Relaxed surfaces of La4FeIr5 (Pbam)

Miller indices refer to the conventional cell with roughly a = 10.0 Å, b = 7.5 Å, c = 5.8 Å. A slab's termination, or an adsorbate's site, needn't be the most stable one. Unless it was free, the lattice is the bulk crystal's, which may come from another functional.

A (210) slab (12 Fe, 60 Ir and 48 La atoms), relaxed in r2SCAN with the first 40 atoms held:
120
Lattice="11.5178 0 0 0 18.1603 0 0 0 27.8174" pbc="T T F"
Ir 2.879 3.187 11.973
Ir 8.638 3.187 11.973
Fe 0 12.267 11.973
Fe 5.759 12.267 11.973
La 2.879 6.575 12.256
La 8.638 6.575 12.256
La 0 15.731 12.388
La 5.759 15.731 12.388
La 0 1.778 12.899
La 5.759 1.778 12.899
La 2.879 10.707 12.882
La 8.638 10.707 12.882
Ir 1.433 13.265 13.752
Ir 4.326 13.265 13.752
Ir 7.192 13.265 13.752
Ir 10.085 13.265 13.752
Ir 1.433 4.344 13.855
Ir 4.326 4.344 13.855
Ir 7.192 4.344 13.855
Ir 10.085 4.344 13.855
Fe 0 6.373 14.05
Fe 5.759 6.373 14.05
Ir 2.879 15.454 14.05
Ir 8.638 15.454 14.05
Ir 1.433 8.403 14.245
Ir 4.326 8.403 14.245
Ir 7.192 8.403 14.245
Ir 10.085 8.403 14.245
Ir 1.433 17.642 14.349
Ir 4.326 17.642 14.349
Ir 7.192 17.642 14.349
Ir 10.085 17.642 14.349
La 2.879 2.039 15.218
La 8.638 2.039 15.218
La 0 10.968 15.202
La 5.759 10.968 15.202
La 0 15.176 15.712
La 5.759 15.176 15.712
La 2.879 6.172 15.844
La 8.638 6.172 15.844
Fe 0 6.076 8.096
Fe 5.759 6.076 8.096
La 2.879 0.027 8.301
La 8.638 0.027 8.301
La 0 9.622 8.45
La 5.759 9.622 8.45
La 0 13.824 8.492
La 5.759 13.824 8.492
Ir 2.879 13.761 8.823
Ir 8.638 13.761 8.823
La 2.879 4.299 8.872
La 8.638 4.299 8.872
Ir 1.523 7.06 9.635
Ir 4.236 7.06 9.635
Ir 7.282 7.06 9.635
Ir 9.995 7.06 9.635
Ir 1.485 16.139 9.681
Ir 4.274 16.139 9.681
Ir 7.244 16.139 9.681
Ir 10.033 16.139 9.681
Fe 0 18.103 9.934
Fe 5.759 18.103 9.934
Ir 2.879 9.276 10.048
Ir 8.638 9.276 10.048
Ir 1.5 11.521 10.005
Ir 4.259 11.521 10.005
Ir 7.259 11.521 10.005
Ir 10.018 11.521 10.005
Ir 1.393 2.031 10.08
Ir 4.366 2.031 10.08
Ir 7.152 2.031 10.08
Ir 10.125 2.031 10.08
La 0 4.647 11.038
La 5.759 4.647 11.038
La 2.879 13.953 11.363
La 8.638 13.953 11.363
La 0 8.87 11.605
La 5.759 8.87 11.605
La 2.879 17.994 11.709
La 8.638 17.994 11.709
Fe 0 0.482 16.201
Fe 5.759 0.482 16.201
Ir 2.879 9.496 16.205
Ir 8.638 9.496 16.205
La 2.879 12.921 16.385
La 8.638 12.921 16.385
La 0 3.944 16.484
La 5.759 3.944 16.484
La 0 8.112 17.026
La 5.759 8.112 17.026
La 2.879 17.057 16.971
La 8.638 17.057 16.971
Ir 1.475 1.388 18.006
Ir 4.284 1.388 18.006
Ir 7.233 1.388 18.006
Ir 10.043 1.388 18.006
Ir 1.403 10.71 18.066
Ir 4.356 10.71 18.066
Ir 7.162 10.71 18.066
Ir 10.115 10.71 18.066
Fe 0 12.762 18.148
Fe 5.759 12.762 18.148
Ir 2.879 3.608 18.157
Ir 8.638 3.608 18.157
Ir 1.49 14.749 18.295
Ir 4.269 14.749 18.295
Ir 7.249 14.749 18.295
Ir 10.028 14.749 18.295
Ir 1.395 5.794 18.38
Ir 4.364 5.794 18.38
Ir 7.154 5.794 18.38
Ir 10.123 5.794 18.38
La 2.879 8.092 19.216
La 8.638 8.092 19.216
La 0 17.124 19.243
La 5.759 17.124 19.243
La 0 3.232 19.656
La 5.759 3.232 19.656
La 2.879 12.43 19.791
La 8.638 12.43 19.791

A (021) slab (8 Fe, 40 Ir and 32 La atoms, net moment 0.6 μB), relaxed in r2SCAN with the first 30 atoms held:
80
Lattice="9.9152 0 0 0 13.8033 0 0 0 27.7724" pbc="T T F"
La 6.502 4.433 11.557
La 8.371 11.335 11.557
Ir 8.971 2.614 11.712
Ir 5.902 9.516 11.712
La 6.57 0.753 11.905
Ir 4.013 2.509 11.87
La 8.302 7.655 11.905
Ir 0.945 9.411 11.87
Ir 0 0.306 12.581
Ir 4.958 7.208 12.581
Ir 8.971 5.005 13.291
La 1.613 6.761 13.257
Ir 5.902 11.907 13.291
La 3.345 13.663 13.257
Ir 4.013 4.901 13.45
Ir 0.945 11.802 13.45
La 1.544 3.081 13.605
La 3.414 9.983 13.605
Fe 4.958 2.709 14.168
Fe 0 9.611 14.168
La 8.371 2.337 14.731
La 6.502 9.239 14.731
Ir 5.902 0.518 14.886
Ir 8.971 7.419 14.886
Ir 0.945 0.413 15.044
Ir 4.013 7.315 15.044
La 6.57 5.558 15.078
La 8.302 12.46 15.078
Ir 0 5.112 15.755
Ir 4.958 12.013 15.755
Fe 5.532 6.753 7.76
Fe 9.341 13.655 7.76
La 8.904 6.737 8.371
La 5.969 13.639 8.371
La 8.299 2.903 8.749
La 6.574 9.804 8.749
Ir 0.874 4.471 8.841
Ir 6.067 4.654 8.792
Ir 4.084 11.373 8.841
Ir 8.806 11.556 8.792
Ir 5.239 2.348 9.515
Ir 9.634 9.249 9.515
La 1.662 1.908 9.921
La 3.296 8.81 9.921
Ir 9.038 0.276 10.108
Ir 5.834 7.178 10.108
La 3.407 5.12 10.163
La 1.551 12.022 10.163
Ir 3.97 0.096 10.394
Ir 0.987 6.997 10.394
Fe 9.906 4.803 11.034
Fe 4.967 11.705 11.034
Ir 5.952 2.863 16.47
La 3.257 4.617 16.455
Ir 8.921 9.765 16.47
La 1.701 11.519 16.455
Ir 0.847 2.78 16.579
Ir 4.111 9.681 16.579
La 3.365 0.951 16.706
La 1.593 7.853 16.706
Fe 9.875 0.568 17.287
Fe 4.998 7.469 17.287
Ir 5.918 5.25 17.954
Ir 8.955 12.151 17.954
La 6.498 0.337 18.182
Ir 0.912 5.205 18.214
La 8.375 7.239 18.182
Ir 4.045 12.107 18.214
La 8.297 3.548 18.35
La 6.576 10.449 18.35
Ir 4.567 3.003 18.73
Ir 0.391 9.905 18.73
Ir 3.678 0.59 19.412
Ir 1.279 7.492 19.412
Ir 9.072 0.962 19.492
La 1.641 2.601 19.504
Ir 5.801 7.863 19.492
La 3.317 9.502 19.504
La 3.942 5.725 19.905
La 1.016 12.626 19.905

A (101) slab (12 Fe, 60 Ir and 48 La atoms), relaxed in r2SCAN with the first 40 atoms held:
120
Lattice="7.6073 0 0 0 22.9326 0 0 0 29.8151" pbc="T T F"
Fe 3.804 1.395 12.8
Ir 3.804 7.128 12.8
Fe 3.804 12.861 12.8
Ir 3.804 18.594 12.8
La 0.675 2.73 13.575
Ir 1.807 5.584 13.576
La 0.81 8.522 13.61
Ir 1.997 11.324 13.564
La 0.675 14.196 13.575
Ir 1.807 17.051 13.576
La 0.81 19.989 13.61
Ir 1.997 22.791 13.564
Ir 5.611 1.492 14.513
La 4.479 4.346 14.514
Ir 5.8 7.218 14.525
La 4.614 10.02 14.48
Ir 5.611 12.958 14.513
La 4.479 15.813 14.514
Ir 5.8 18.684 14.525
La 4.614 21.486 14.48
Fe 0 5.682 15.29
Ir 0 11.415 15.29
Fe 0 17.148 15.29
Ir 0 22.881 15.29
La 2.993 1.343 16.1
Ir 1.807 4.145 16.054
La 3.129 7.017 16.065
Ir 1.997 9.871 16.066
La 2.993 12.809 16.1
Ir 1.807 15.611 16.054
La 3.129 18.483 16.065
Ir 1.997 21.338 16.066
Ir 5.611 0.039 17.015
La 6.797 2.841 16.97
Ir 5.8 5.779 17.003
La 6.932 8.633 17.004
Ir 5.611 11.505 17.015
La 6.797 14.307 16.97
Ir 5.8 17.245 17.003
La 6.932 20.1 17.004
Fe 3.931 4.264 7.916
Fe 3.931 15.731 7.916
Ir 3.72 10.294 8.372
Ir 3.72 21.761 8.372
La 0.657 5.383 8.508
La 0.918 11.377 8.516
La 0.657 16.849 8.508
La 0.918 22.843 8.516
Ir 2.096 3.012 8.86
Ir 2.045 8.428 8.886
Ir 2.096 14.478 8.86
Ir 2.045 19.894 8.886
La 4.578 1.413 9.2
La 4.578 12.88 9.2
La 4.61 7.257 9.329
La 4.61 18.724 9.329
Ir 5.685 4.394 9.547
Ir 5.685 15.86 9.547
Ir 5.943 10.085 9.628
Ir 5.943 21.551 9.628
Ir 7.529 2.665 10.278
Fe 0.078 8.499 10.299
Ir 7.529 14.131 10.278
Fe 0.078 19.966 10.299
Ir 1.967 1.297 11.116
La 3.095 4.254 11.145
Ir 1.859 6.924 11.087
La 3.149 9.935 11.14
Ir 1.967 12.764 11.116
La 3.095 15.72 11.145
Ir 1.859 18.391 11.087
La 3.149 21.401 11.14
La 6.915 0.033 11.903
La 6.915 11.499 11.903
Ir 5.635 2.88 12.04
La 6.807 5.715 11.96
Ir 5.831 8.557 11.995
Ir 5.635 14.347 12.04
La 6.807 17.181 11.96
Ir 5.831 20.023 11.995
Ir 3.814 4.235 17.818
Fe 3.79 9.986 17.793
Ir 3.814 15.702 17.818
Fe 3.79 21.452 17.793
Ir 1.954 8.507 18.532
Ir 1.954 19.973 18.532
Ir 1.779 2.815 18.571
La 0.803 5.656 18.599
La 0.673 11.327 18.629
Ir 1.779 14.281 18.571
La 0.803 17.122 18.599
La 0.673 22.793 18.629
La 4.364 1.377 19.515
Ir 5.767 4.466 19.537
La 4.453 7.105 19.498
Ir 5.575 10.178 19.502
La 4.364 12.844 19.515
Ir 5.767 15.933 19.537
La 4.453 18.572 19.498
Ir 5.575 21.644 19.502
Fe 7.554 2.866 20.234
Fe 7.554 14.333 20.234
Ir 0.052 8.763 20.284
Ir 0.052 20.229 20.284
Ir 1.829 6.821 20.945
Ir 1.829 18.287 20.945
Ir 1.604 1.133 20.972
Ir 1.604 12.6 20.972
La 2.95 4.021 21.235
La 2.95 15.487 21.235
La 2.828 9.736 21.395
La 2.828 21.202 21.395
Ir 5.501 2.756 21.59
Ir 5.394 8.639 21.631
Ir 5.501 14.222 21.59
Ir 5.394 20.106 21.631
La 7.008 6.188 21.935
La 7.008 17.655 21.935
La 6.855 0.108 21.993
La 6.855 11.574 21.993

A (111) slab (12 Fe, 60 Ir and 48 La atoms, net moment 1.1 μB), relaxed in r2SCAN:
120
Lattice="12.4973 0 0 -3.2359 16.6845 0 0 0 28.8198" pbc="T T F"
Ir 11.208 5.238 8.098
Ir 3.27 12.822 8.055
La 1.255 10.68 8.214
La 8.168 6.026 8.486
La 4.974 10.559 8.619
La 0.44 14.408 8.581
Ir 6.509 3.937 8.866
La 1.197 4.835 8.864
Ir -1.113 12.115 8.89
La 5.672 14.174 8.956
La 5.392 1.073 9.288
La 9.996 9.444 9.281
Ir -1.156 6.975 9.889
Ir 2.77 2.69 9.958
Ir 7.228 11.203 9.952
Ir 3.198 15.096 9.977
Fe 10.827 4.255 10.22
Fe 4.557 4.371 10.247
Fe 9.22 12.708 10.201
Ir 2.786 0.153 10.281
Ir 0.778 8.644 10.336
Ir 7.281 8.633 10.254
Fe 2.983 12.667 10.409
Ir 5.481 16.565 10.473
Ir 6.421 6.094 10.697
Ir 10.395 1.816 10.766
Ir 2.748 10.227 10.759
Ir -1.449 14.349 10.765
La 3.735 7.445 11.033
La 7.796 3.167 11.129
La 8.428 15.748 11.079
La -0.154 11.615 11.432
Ir 2.684 4.758 11.831
La 0.577 2.372 11.896
Ir 7.417 13.071 11.901
Ir 6.615 0.447 11.979
La 9.162 6.643 12.009
Ir -1.238 8.86 12.025
La 1.279 14.989 12.138
La 5.289 10.79 12.208
La 0.175 6.113 12.436
La 3.942 1.917 12.574
Ir 10.52 3.924 12.646
La 4.868 14.406 12.602
Ir 6.42 8.003 12.697
La 8.601 10.244 12.659
Ir -1.488 16.34 12.692
Ir 2.671 12.218 12.826
La 5.431 5.186 13.331
La 9.441 1.057 13.368
La 1.546 9.425 13.456
La -2.488 13.543 13.491
Ir 2.813 6.74 13.888
Ir 6.647 2.418 13.997
Ir 7.479 15.029 14.048
Ir -1.264 10.787 14.156
Ir 8.567 4.156 14.317
Fe 0 0 14.41
Fe 6.249 0 14.41
Ir 2.302 4.182 14.357
Fe -1.618 8.342 14.41
Fe 4.631 8.342 14.41
Ir 0.695 12.529 14.503
Ir 6.96 12.503 14.463
Ir 10.525 5.898 14.664
Ir 1.782 1.655 14.772
Ir 2.615 14.267 14.823
Ir 6.448 9.945 14.932
La 11.749 3.142 15.329
La 7.716 7.26 15.364
La 3.83 11.499 15.489
La -0.18 15.628 15.452
Ir 6.591 4.467 15.994
Ir 10.75 0.345 16.128
Ir 2.841 8.681 16.122
La 4.393 2.278 16.218
La 0.66 6.441 16.161
Ir -1.258 12.761 16.174
La 5.32 14.768 16.246
La 9.086 10.571 16.384
La 3.972 5.895 16.611
La 7.982 1.696 16.682
Ir 10.499 7.824 16.795
La 0.099 10.041 16.811
Ir 2.646 16.237 16.841
Ir 1.844 3.613 16.919
La 8.684 14.313 16.923
Ir 6.577 11.926 16.989
La 9.415 5.069 17.388
La 0.833 0.936 17.741
La 1.465 13.518 17.691
La 5.526 9.239 17.786
Ir 10.71 2.336 18.055
Ir 6.514 6.457 18.061
Ir 2.84 10.59 18.123
Ir -1.133 14.869 18.054
Ir 3.78 0.119 18.347
Fe 6.278 4.017 18.411
Ir 8.484 8.04 18.484
Ir 6.475 16.531 18.539
Fe 0.042 3.977 18.619
Ir 1.98 8.052 18.566
Fe 4.705 12.314 18.573
Fe -1.565 12.43 18.6
Ir 6.064 1.588 18.843
Ir 2.033 5.481 18.868
Ir 10.417 9.709 18.931
Ir 6.491 13.995 18.861
La -0.735 7.241 19.539
La 3.87 15.611 19.531
La 3.589 2.51 19.864
Ir 10.374 4.569 19.93
La 8.064 11.85 19.955
Ir 2.752 12.747 19.954
La 8.821 2.276 20.239
La 4.287 6.125 20.201
La 1.094 10.658 20.334
La 8.006 6.004 20.605
Ir -1.947 11.447 20.722
Ir 5.992 3.862 20.765

A (221) slab (8 Fe, 40 Ir and 32 La atoms, net moment 0.4 μB), relaxed in r2SCAN with the first 30 atoms held:
80
Lattice="12.4973 0 0 4.6307 13.0034 0 0 0 26.206" pbc="T T F"
La 4.476 2.708 11.632
Ir 10.529 10.802 11.71
Ir 1.849 4.23 11.843
La 9.378 5.817 11.902
Ir 8.564 9.052 11.932
Ir 14.813 9.052 11.932
Ir 10.648 0.871 12.021
La 7.75 12.287 11.962
La 8.022 2.393 12.232
Ir 6.599 7.303 12.154
La 13.177 11.79 12.91
Ir 5.898 0.337 13.04
Ir 14.347 6.769 13.173
La 11.711 8.406 13.166
Fe 6.249 5.101 13.269
Fe 12.497 5.101 13.269
La 0.786 1.796 13.371
Ir 10.648 3.433 13.364
Ir 6.599 9.865 13.497
La 16.448 11.415 13.627
La 4.476 7.809 14.305
Ir 5.898 2.899 14.383
Ir 14.347 9.331 14.516
Ir 3.933 1.15 14.605
Ir 10.182 1.15 14.605
La 3.119 4.385 14.635
La 9.378 10.918 14.575
Ir 10.648 5.972 14.694
Ir 6.599 12.404 14.827
La 8.022 7.494 14.905
La 3.995 11.026 7.854
Fe 10.913 7.647 8.004
Fe 4.725 7.905 8.054
La 5.268 4.461 8.228
Ir 6.384 9.663 8.183
La 3.456 1.256 8.32
Ir 11.044 12.685 8.291
Ir 2.917 6.287 8.362
La 9.177 10.696 8.791
La 8.975 0.992 8.972
Ir 10.324 5.67 9.239
La 7.764 7.26 9.283
Ir 6.497 12.132 9.289
Ir 2.718 3.921 9.362
Ir 15.378 8.827 9.406
Ir 6.42 2.22 9.503
Ir 8.672 3.775 9.523
La 12.675 10.358 9.473
La 13.13 6.61 10.095
Ir 10.48 8.41 10.241
Fe 12.405 0.028 10.547
Ir 1.781 1.679 10.549
La 11.675 3.193 10.453
Ir 15.162 11.424 10.492
Fe 6.194 0.007 10.641
Ir 6.617 4.799 10.798
La 5.388 9.732 10.82
La 3.964 6.35 11.009
Ir 5.802 5.506 15.663
La 8.302 3.972 15.801
Ir 14.449 11.835 15.784
Ir 10.788 8.482 15.941
Fe 6.214 10.194 15.885
Fe 12.563 10.201 15.987
La 7.129 0.395 16.082
La 13.323 6.994 16.118
Ir 1.939 1.892 16.156
La 11.633 3.635 16.347
Ir 5.882 7.978 16.889
La 12.309 0.024 17.016
Ir 9.581 1.576 16.978
Ir 3.628 6.505 17.065
Ir 9.519 6.477 17.06
Ir 10.361 11.005 17.104
Ir 1.913 4.243 17.192
La 3.481 9.44 17.544
La 7.956 12.659 17.506
La 4.481 4.203 17.887
La 8.536 8.821 18.151
Ir 5.969 10.725 18.185

A (401) slab (12 Fe, 60 Ir and 48 La atoms), relaxed in r2SCAN:
120
Lattice="7.6073 0 0 0 25.079 0 0 0 29.9871" pbc="T T F"
La 6.898 2.021 8.056
Ir 1.614 3.343 8.292
Fe 0.061 5.189 8.377
Ir 6.035 7.064 8.719
La 0.705 8.672 8.658
La 6.73 12.718 8.785
La 4.083 24.301 9.058
Ir 1.733 13.245 9.238
Ir 1.878 0.818 9.274
La 3.322 5.635 9.378
La 0.468 18.136 9.444
Ir 3.717 2.625 9.704
Ir 5.863 4.189 9.678
Ir 0.171 15.299 9.663
Ir 5.666 16.91 9.89
La 4.591 9.297 9.996
La 6.989 21.916 9.97
Ir 1.937 10.789 10.132
Ir 1.783 23.313 10.306
Fe 3.774 12.482 10.445
La 3.019 15.759 10.608
Fe 0.033 25.047 10.643
Ir 5.813 1.562 10.734
Ir 5.544 14.208 10.777
La 0.825 3.293 11.019
Ir 2.072 8.07 11.114
La 4.385 19.239 11.063
Ir 1.673 20.692 11.061
La 6.955 6.663 11.289
Ir 3.867 22.203 11.412
Ir 0.026 9.841 11.564
Ir 5.648 11.514 11.716
Ir 5.713 24.021 11.769
La 0.683 13.142 11.884
La 3.099 0.585 12.012
Ir 1.855 18.087 12.232
La 6.835 16.598 12.439
La 4.58 3.969 12.465
Ir 2.031 5.569 12.461
Fe 0.029 19.774 12.616
Fe 3.827 7.233 12.666
Ir 5.604 8.92 12.966
La 3.015 10.479 12.992
Ir 5.833 21.434 12.967
La 0.772 22.976 13.079
La 4.47 13.88 13.505
La 6.959 1.282 13.641
Ir 1.916 15.486 13.562
Ir 1.992 2.914 13.762
Ir 3.763 17.313 13.894
Ir 0.052 4.69 13.992
La 3.139 20.402 14.035
La 0.7 7.846 14.122
Ir 5.836 18.904 14.139
Ir 5.604 6.332 14.174
La 6.816 11.176 14.581
Ir 1.835 12.816 14.705
La 4.708 23.668 14.654
Ir 2.018 0.22 14.775
Fe 0.056 14.548 14.941
Fe 3.86 1.911 15.046
Ir 5.822 16.239 15.213
Ir 5.638 3.643 15.283
La 0.904 17.871 15.334
La 3.012 5.283 15.407
Ir 1.801 10.128 15.814
Ir 2.032 22.634 15.848
La 4.504 8.613 15.866
Ir 3.856 11.769 15.996
La 6.943 21.137 15.952
Ir 7.566 24.225 16.094
Ir 5.796 13.546 16.226
La 3.156 15.177 16.347
Ir 5.719 0.974 16.427
La 0.665 2.579 16.482
La 4.576 18.563 16.908
La 6.82 5.98 16.996
Ir 1.801 7.54 17.021
Ir 2.029 20.105 17.02
Fe 0.024 9.227 17.322
Fe 3.832 21.764 17.371
Ir 5.836 10.891 17.527
La 0.777 12.49 17.523
La 3.031 24.941 17.548
Ir 5.658 23.453 17.756
La 6.903 15.875 17.976
La 4.487 3.319 18.106
Ir 1.91 17.518 18.219
Ir 1.845 4.945 18.272
Ir 3.83 6.618 18.423
Ir 0.062 19.335 18.575
La 3.152 9.797 18.699
Ir 5.877 8.39 18.875
Ir 5.476 20.846 18.927
La 0.581 22.299 18.924
La 4.629 13.167 18.968
Ir 1.74 2.251 19.208
Ir 2.009 14.898 19.254
Fe 3.837 16.491 19.345
La 6.822 0.701 19.381
Fe 7.579 3.977 19.542
Ir 5.587 18.225 19.682
Ir 5.743 5.67 19.855
La 0.79 7.161 19.992
La 3.184 19.621 20.017
Ir 1.863 24.628 20.097
Ir 3.974 1.161 20.327
Ir 2.059 12.271 20.31
Ir 7.521 13.835 20.286
La 4.271 23.4 20.543
La 7.127 10.824 20.61
Ir 5.681 15.641 20.714
Ir 5.539 3.217 20.751
La 0.279 17.235 20.931
La 2.926 3.725 21.21
La 4.508 7.784 21.329
Ir 2.232 9.393 21.269
Fe 3.864 11.27 21.611
Ir 5.417 13.115 21.696
La 3.095 14.439 21.932

A (201) slab (8 Fe, 40 Ir and 32 La atoms, net moment 0.5 μB), relaxed in r2SCAN with the first 36 atoms held:
80
Lattice="7.6073 0 0 0 15.1978 0 0 0 30.1549" pbc="T T F"
Ir 5.8 1.702 12.015
Ir 5.611 9.301 12.015
Fe 0 0 12.233
Fe 3.804 7.599 12.233
Ir 1.997 5.897 12.452
Ir 1.807 13.496 12.452
La 4.614 4.364 12.89
La 6.797 11.963 12.89
La 3.129 1.007 13.404
La 0.675 8.606 13.404
Ir 5.611 7.129 13.884
Ir 5.8 14.728 13.884
Ir 0 5.417 14.112
Ir 3.804 13.016 14.112
Ir 1.997 3.704 14.34
Ir 1.807 11.303 14.34
La 6.932 2.227 14.82
La 4.479 9.826 14.82
La 2.993 6.469 15.334
La 0.81 14.068 15.334
Ir 5.611 4.937 15.772
Ir 5.8 12.535 15.772
Fe 3.804 3.234 15.991
Fe 0 10.833 15.991
Ir 1.997 1.532 16.21
Ir 1.807 9.131 16.21
La 4.614 0 16.647
La 6.797 7.599 16.647
La 0.675 4.242 17.161
La 3.129 11.841 17.161
Ir 5.611 2.765 17.641
Ir 5.8 10.364 17.641
Ir 0 1.052 17.869
Ir 3.804 8.651 17.869
Ir 1.807 6.938 18.097
Ir 1.997 14.537 18.097
La 3.187 0.476 7.984
La 0.617 8.074 7.984
Ir 6.054 6.47 8.383
Ir 5.357 14.069 8.383
Fe 7.572 4.478 8.558
Fe 3.839 12.076 8.558
Ir 1.634 2.744 8.948
Ir 2.17 10.343 8.948
La 6.808 1.247 9.051
La 4.603 8.846 9.051
La 3.344 5.101 9.408
La 0.46 12.7 9.408
Ir 5.839 3.825 10.177
Ir 5.572 11.424 10.177
Ir 1.739 0.331 10.523
Ir 3.759 2.153 10.465
Ir 2.065 7.93 10.523
Ir 0.044 9.752 10.465
La 6.951 6.617 11.017
La 4.46 14.216 11.017
La 0.818 3.26 11.612
La 2.986 10.859 11.612
La 4.496 5.439 18.573
La 6.915 13.038 18.573
La 3.027 2.097 19.051
La 0.777 9.696 19.051
Ir 5.685 0.672 19.559
Ir 5.726 8.271 19.559
Fe 7.578 6.514 19.754
Fe 3.833 14.112 19.754
Ir 1.817 4.822 19.946
Ir 1.987 12.421 19.946
La 6.904 3.357 20.577
La 4.507 10.955 20.577
La 3.003 7.387 21.047
La 0.801 14.986 21.047
Ir 5.65 6.15 21.209
Ir 5.761 13.749 21.209
Ir 4.045 4.22 21.282
Ir 7.366 11.819 21.282
Ir 2.077 2.443 21.646
Ir 1.727 10.042 21.646
La 4.3 1.218 22.27
La 7.111 8.817 22.27

A (001) slab (4 Fe, 20 Ir and 16 La atoms), relaxed in r2SCAN with the first 16 atoms held:
40
Lattice="7.6073 0 0 0 9.9152 0 0 0 27.1578" pbc="T T F"
Ir 3.804 0 12.132
La 0.81 1.613 12.132
La 4.614 3.345 12.132
Ir 0 4.958 12.132
La 2.993 6.57 12.132
La 6.797 8.302 12.132
Ir 5.8 0.945 13.579
Ir 1.997 4.013 13.579
Ir 5.611 5.902 13.579
Ir 1.807 8.971 13.579
Fe 0 0 15.012
La 3.129 1.544 15.012
La 6.932 3.414 15.012
Fe 3.804 4.958 15.012
La 0.675 6.502 15.012
La 4.479 8.371 15.012
Ir 5.48 0.726 8.163
Ir 1.677 4.234 8.163
La 2.951 1.664 9.021
La 6.755 3.295 9.022
La 0.618 6.516 9.204
La 4.421 8.359 9.205
Fe 3.757 4.981 9.327
Fe 7.561 9.894 9.327
Ir 5.656 5.864 10.577
Ir 1.852 9.01 10.577
Ir 5.812 0.917 10.799
Ir 2.009 4.041 10.799
Ir 5.564 5.93 16.327
Ir 1.76 8.943 16.327
Ir 5.873 0.981 16.466
Ir 2.069 3.976 16.466
Ir 0.057 4.979 17.589
Ir 3.861 9.893 17.589
La 0.745 1.699 17.996
La 4.548 3.258 17.996
La 2.892 6.583 18.192
La 6.696 8.289 18.192
Ir 5.475 5.625 18.898
Ir 1.671 9.247 18.898

A (120) slab (12 Fe, 60 Ir and 48 La atoms), relaxed in r2SCAN with the first 40 atoms held:
120
Lattice="11.5178 0 0 0 21.2395 0 0 0 25.5522" pbc="T T F"
La 2.879 17.299 11.371
La 8.638 17.299 11.371
Ir 1.433 20.044 11.386
Ir 4.326 20.044 11.386
Ir 7.192 20.044 11.386
Ir 10.085 20.044 11.386
La 2.879 1.47 11.634
La 8.638 1.47 11.634
Fe 0 3.266 11.813
Fe 5.759 3.266 11.813
Ir 2.879 13.886 11.813
Ir 8.638 13.886 11.813
La 2.879 5.062 11.992
La 8.638 5.062 11.992
Ir 1.433 7.728 12.239
Ir 4.326 7.728 12.239
Ir 7.192 7.728 12.239
Ir 10.085 7.728 12.239
La 2.879 10.473 12.254
La 8.638 10.473 12.254
La 0 12.686 12.996
La 5.759 12.686 12.996
Ir 1.433 15.483 13.338
Ir 4.326 15.483 13.338
Ir 7.192 15.483 13.338
Ir 10.085 15.483 13.338
La 0 18.194 13.511
La 5.759 18.194 13.511
Fe 0 9.257 13.588
Fe 5.759 9.257 13.588
Ir 2.879 19.877 13.588
Ir 8.638 19.877 13.588
La 0 0.321 13.665
La 5.759 0.321 13.665
Ir 1.433 3.032 13.838
Ir 4.326 3.032 13.838
Ir 7.192 3.032 13.838
Ir 10.085 3.032 13.838
La 0 5.829 14.181
La 5.759 5.829 14.181
La 2.879 5.563 7.845
La 8.638 5.563 7.845
La 2.879 10.339 7.948
La 8.638 10.339 7.948
Ir 1.338 7.936 7.996
Ir 4.421 7.936 7.996
Ir 7.097 7.936 7.996
Ir 10.18 7.936 7.996
Fe 0 12.394 8.271
Fe 5.759 12.394 8.271
La 2.879 14.553 8.491
La 8.638 14.553 8.491
Ir 2.879 1.552 8.743
Ir 8.638 1.552 8.743
La 2.879 19.822 8.82
La 8.638 19.822 8.82
Ir 1.431 16.926 8.886
Ir 4.328 16.926 8.886
Ir 7.19 16.926 8.886
Ir 10.087 16.926 8.886
La 0 1.205 9.062
La 5.759 1.205 9.062
Ir 1.49 3.656 9.823
Ir 4.269 3.656 9.823
Ir 7.249 3.656 9.823
Ir 10.028 3.656 9.823
La 0 6.202 10.008
La 5.759 6.202 10.008
Ir 2.879 7.995 10.129
Ir 8.638 7.995 10.129
La 0 9.613 10.118
La 5.759 9.613 10.118
Ir 1.505 12.335 10.123
Ir 4.254 12.335 10.123
Ir 7.264 12.335 10.123
Ir 10.013 12.335 10.123
Fe 0 18.537 10.079
Fe 5.759 18.537 10.079
La 0 15.09 10.63
La 5.759 15.09 10.63
La 2.879 8.09 14.901
La 8.638 8.09 14.901
Ir 1.392 10.716 15.006
Ir 4.367 10.716 15.006
Ir 7.151 10.716 15.006
Ir 10.126 10.716 15.006
La 2.879 13.58 15.235
La 8.638 13.58 15.235
Fe 0 15.346 15.382
Fe 5.759 15.346 15.382
Ir 2.879 4.417 15.505
Ir 8.638 4.417 15.505
La 2.879 17.132 15.488
La 8.638 17.132 15.488
La 2.879 1.038 15.845
La 8.638 1.038 15.845
Ir 1.417 19.69 15.766
Ir 4.342 19.69 15.766
Ir 7.176 19.69 15.766
Ir 10.101 19.69 15.766
La 0 3.62 16.647
La 5.759 3.62 16.647
Ir 1.457 6.263 16.654
Ir 4.302 6.263 16.654
Ir 7.216 6.263 16.654
Ir 10.061 6.263 16.654
Ir 2.879 11.457 16.986
Ir 8.638 11.457 16.986
Fe 0 21.194 17.04
Fe 5.759 21.194 17.04
La 0 8.567 17.077
La 5.759 8.567 17.077
Ir 1.532 15.259 17.298
Ir 4.227 15.259 17.298
Ir 7.291 15.259 17.298
Ir 9.986 15.259 17.298
La 0 12.604 17.388
La 5.759 12.604 17.388
La 0 17.564 17.782
La 5.759 17.564 17.782
